Relaxed point defects in TiV2C2 (Immm)

Each is one defect in a periodic cell, named by the atoms that it adds and removes. Nearby atoms may have rearranged, and its site needn't be the most stable one. Unless it was free, the lattice is the bulk crystal's, which may come from another functional.

One interstitial C atom (C31Ti15V30), relaxed in r2SCAN with the lattice free:
76
Lattice="0 0 9.1771 -7.4827 -6.032 -4.5886 7.4827 -6.032 4.5886" pbc="T T T"
C -5.976 -6.034 -3.077
V -4.483 -6.056 -1.753
C -4.484 -8.049 -1.529
C -4.476 -4.055 -1.529
Ti -2.981 -8.049 -0.004
Ti -2.981 -4.036 -0.004
C -4.484 -8.049 1.52
C -1.477 -8.049 1.52
C 1.512 -8.049 1.532
C -4.476 -4.055 1.52
C -1.486 -4.055 1.52
C 1.507 -4.033 1.512
V -1.557 -2.017 1.628
V -1.479 -10.043 1.745
V 1.517 -10.046 1.737
V -4.483 -6.056 1.745
V -1.479 -6.056 1.745
V 1.517 -6.052 1.737
V 1.491 -2.017 1.718
V 0.004 -4.014 2.843
V 3 -4.011 2.835
V 0.004 -0.02 2.843
V -2.981 -8.049 2.86
V 0.029 -8.049 2.862
V -2.981 -4.04 2.863
V 3.078 -8.049 2.952
C 0.009 -2.017 3.048
C 0.014 -10.065 3.068
C -5.976 -6.034 3.068
C -2.981 -6.046 3.071
C 0.014 -6.034 3.068
C 3.007 -6.011 3.06
Ti -1.484 -10.089 4.584
Ti 1.497 -10.128 4.584
C 4.502 -8.049 4.584
Ti -4.478 -6.009 4.584
Ti -1.484 -6.009 4.584
Ti 1.497 -5.971 4.584
Ti 4.502 -6.03 4.584
Ti -1.485 -2.017 4.584
Ti 1.51 -2.017 4.584
C 0.014 -10.065 6.1
C -2.981 -6.046 6.097
C 0.014 -6.034 6.1
C 3.007 -6.011 6.109
C 5.997 -6.011 6.109
C 0.009 -2.017 6.121
V 3.078 -8.049 6.217
V -2.981 -8.049 6.309
V 0.029 -8.049 6.307
V -2.981 -4.04 6.306
V 0.004 -4.014 6.325
V 3 -4.011 6.334
V 0.004 -0.02 6.325
V -1.479 -10.043 7.424
V 1.517 -10.046 7.432
V -1.479 -6.056 7.424
V 1.517 -6.052 7.432
V 4.502 -6.026 7.451
V -1.557 -2.017 7.54
V 1.491 -2.017 7.45
C -1.477 -8.049 7.648
C 1.512 -8.049 7.636
C 4.502 -8.049 7.633
C -1.486 -4.055 7.649
C 1.507 -4.033 7.657
C 4.502 -4.021 7.66
Ti 0.024 -12.003 9.173
Ti 0.011 -8.049 9.173
Ti 3.006 -8.049 9.173
Ti 0.024 -4.096 9.173
Ti 3.005 -4.057 9.173
C 4.502 -8.049 10.712
C 4.502 -4.021 10.686
V 4.502 -6.026 10.894
C 5.997 -6.011 12.237
